Relaxed surfaces of LaPd4Au (F-43m)

Miller indices refer to the conventional cell with roughly a = 7.6 Å. A slab's termination, or an adsorbate's site, needn't be the most stable one. Unless it was free, the lattice is the bulk crystal's, which may come from another functional.

A (111) slab (4 Au, 4 La and 16 Pd atoms), relaxed in r2SCAN with the first 12 atoms held:
24
Lattice="5.3749 0 0 -2.6875 4.6548 0 0 0 31.5513" pbc="T T F"
Au 0 0 12.209
Pd 2.687 1.552 12.749
La 0 3.103 13.306
Pd 1.337 0.772 14.954
Pd 4.037 0.772 14.954
Pd 2.687 3.11 14.954
Au 0 3.103 16.597
Pd 0 0 17.138
La 2.687 1.552 17.694
Pd 0 1.559 19.343
Pd -1.337 3.875 19.343
Pd 1.337 3.875 19.343
Au 2.687 1.552 8.123
Pd 0 3.103 8.306
La 0 0 8.914
Pd -1.34 2.33 10.58
Pd 1.34 2.33 10.58
Pd 0 4.65 10.58
Au 2.687 1.552 21.039
Pd 0 3.103 21.487
La 0 0 22.129
Pd 2.687 0.01 23.635
Pd 1.352 2.322 23.635
Pd 4.023 2.322 23.635

A (111) slab (4 Au, 4 La and 16 Pd atoms), relaxed in r2SCAN with the first 12 atoms held:
24
Lattice="5.3749 0 0 -2.6875 4.6548 0 0 0 31.5461" pbc="T T F"
Pd 2.687 0.007 12.209
Pd 1.35 2.324 12.209
Pd 4.025 2.324 12.209
Au 0 0 13.852
Pd 2.687 1.552 14.393
La 0 3.103 14.949
Pd 1.337 0.772 16.597
Pd 4.037 0.772 16.597
Pd 2.687 3.11 16.597
Au 0 3.103 18.24
Pd 0 0 18.781
La 2.687 1.552 19.338
Pd 0 1.548 7.842
Pd -1.347 3.881 7.842
Pd 1.347 3.881 7.842
Au 2.687 1.552 8.195
Pd 0 3.103 10.03
La 0 0 10.445
Pd 0 1.56 21.007
Pd -1.337 3.875 21.007
Pd 1.337 3.875 21.007
Au 2.687 1.552 22.659
Pd 0 3.103 23.221
La 0 0 23.48

A (100) slab (8 Au, 8 La and 32 Pd atoms), relaxed in r2SCAN:
48
Lattice="7.6013 0 0 0 7.6013 0 0 0 30.8426" pbc="T T F"
Au 5.701 1.9 8.219
Pd 3.034 1.195 8.82
Pd 0.767 2.606 8.82
Pd 6.407 4.567 8.82
Pd 4.995 6.835 8.82
La 3.734 3.867 9.744
La 0.067 7.534 9.744
Pd 0.921 4.721 10.58
Pd 2.88 6.681 10.58
Pd 4.745 0.944 10.829
Pd 6.657 2.856 10.829
Au 1.9 1.9 11.558
Au 5.701 5.701 11.558
Pd 2.849 4.753 12.49
Pd 0.952 6.649 12.49
Pd 6.666 0.936 12.662
Pd 4.736 2.865 12.662
La 0.001 3.802 13.518
La 3.799 7.6 13.518
Pd 1.012 0.882 14.463
Pd 2.788 2.918 14.463
Pd 4.683 4.813 14.463
Pd 6.719 6.589 14.463
Au 1.9 5.701 15.387
Au 5.701 1.9 15.456
Pd 2.918 1.012 16.38
Pd 0.882 2.788 16.38
Pd 6.589 4.683 16.38
Pd 4.813 6.719 16.38
La 7.6 0.001 17.325
La 3.802 3.799 17.325
Pd 0.936 4.736 18.18
Pd 2.865 6.666 18.18
Pd 4.753 0.952 18.352
Pd 6.649 2.849 18.352
Au 1.9 1.9 19.285
Au 5.701 5.701 19.285
Pd 2.856 4.745 20.014
Pd 0.944 6.657 20.014
Pd 6.681 0.921 20.263
Pd 4.721 2.88 20.263
La 3.867 0.067 21.099
La 7.534 3.734 21.099
Pd 1.195 0.767 22.022
Pd 2.606 3.034 22.022
Pd 4.567 4.995 22.022
Pd 6.835 6.407 22.022
Au 1.9 5.701 22.623

A (110) slab (5 Au, 5 La and 20 Pd atoms), relaxed in r2SCAN with the first 12 atoms held:
30
Lattice="5.3749 0 0 0 7.6013 0 0 0 27.7398" pbc="T T F"
Pd 2.687 6.656 11.845
Pd 0 2.855 11.857
La 0 0 13.195
Au 2.687 1.9 13.195
Pd 1.337 4.746 13.195
Pd 4.037 4.746 13.195
Pd 0 2.855 14.532
Pd 2.687 6.656 14.545
Pd 1.35 0.946 15.882
Pd 4.025 0.946 15.882
La 2.687 3.801 15.882
Au 0 5.701 15.882
La 0 7.582 7.919
Au 2.687 2.06 8.137
Pd 1.351 4.715 8.1
Pd 4.024 4.715 8.1
Pd 0 2.622 8.978
Pd 2.687 6.858 8.955
Au 0 5.666 10.526
Pd 1.347 0.929 10.556
Pd 4.028 0.929 10.556
La 2.687 3.838 10.616
Pd 2.687 6.604 17.138
Pd 0 2.953 17.167
La 0 0.122 18.549
Pd 1.347 4.819 18.61
Pd 4.028 4.819 18.61
Au 2.687 2.352 19.193
Pd 2.687 7.186 19.664
Pd 0 2.689 19.764

A (311) slab (5 Au, 5 La and 20 Pd atoms), relaxed in r2SCAN with the first 11 atoms held:
30
Lattice="5.3749 0 0 -2.6875 8.9133 0 0 0 26.2413" pbc="T T F"
Pd 1.35 2.834 11.263
Pd 4.025 2.834 11.263
Pd 0 7.289 11.252
Au 2.687 5.672 11.546
Pd 2.687 0.818 12.404
La 0 4.862 13.265
Pd 2.687 3.237 13.544
Pd -1.35 7.696 13.555
Pd 1.35 7.696 13.555
Au 0 1.621 13.838
Pd 2.687 5.68 14.696
Pd 2.684 8.9 7.96
Au 2.684 0.445 8.628
La 2.686 3.908 8.834
Pd -0.001 2.358 8.972
Pd -1.366 6.83 8.999
Pd 1.359 6.831 8.997
Pd -0.001 4.835 10.094
La 0 0.01 10.929
La 2.688 0.791 15.484
Pd 1.332 3.634 15.85
Pd 2.688 8.159 15.789
Pd 4.044 3.636 15.851
Au 0.004 6.458 16.301
Pd -0.002 1.686 17.216
La 2.691 5.661 17.773
Pd -1.303 8.426 18.024
Pd 1.308 8.422 18.026
Au 2.686 2.286 18.098
Pd 0.006 4.249 18.102

A (211) slab (7 Au, 7 La and 28 Pd atoms), relaxed in r2SCAN with the first 18 atoms held:
42
Lattice="5.3749 0 0 0 13.1658 0 0 0 25.7363" pbc="T T F"
Pd 2.687 0.556 10.93
Au 2.687 5.486 10.93
Pd 0 7.129 10.923
La 2.687 8.777 10.93
Pd 1.337 11.518 11.71
Pd 4.037 11.518 11.71
Au 0 1.097 12.482
Pd 2.687 2.74 12.475
La 0 4.389 12.482
Pd 0 9.333 12.482
Pd 1.35 7.129 13.261
Pd 4.025 7.129 13.261
La 2.687 0 14.034
Pd 2.687 4.945 14.034
Au 2.687 9.874 14.034
Pd 0 11.518 14.026
Pd 1.337 2.74 14.813
Pd 4.037 2.74 14.813
Pd 0 2.376 7.885
La 2.687 4.419 7.99
Au 2.687 1.248 8.109
Pd 2.687 9.328 8.05
Pd 1.356 7.079 8.62
Pd 4.019 7.079 8.62
Au 0 9.62 8.746
Pd 0 4.887 9.29
Pd 2.687 11.577 9.325
La 0 12.979 9.35
Pd 1.342 2.76 10.188
Pd 4.033 2.76 10.188
Pd 2.687 7.107 15.506
La 0 8.788 15.633
Pd 0 0.568 15.722
Au 0 5.358 15.733
Pd 1.375 11.527 16.331
Pd 4 11.527 16.331
Au 2.687 1.083 16.859
Pd 2.687 9.264 17.025
Pd 0 2.857 17.146
La 2.687 4.364 17.09
Pd 1.327 6.943 17.749
Pd 4.048 6.943 17.749
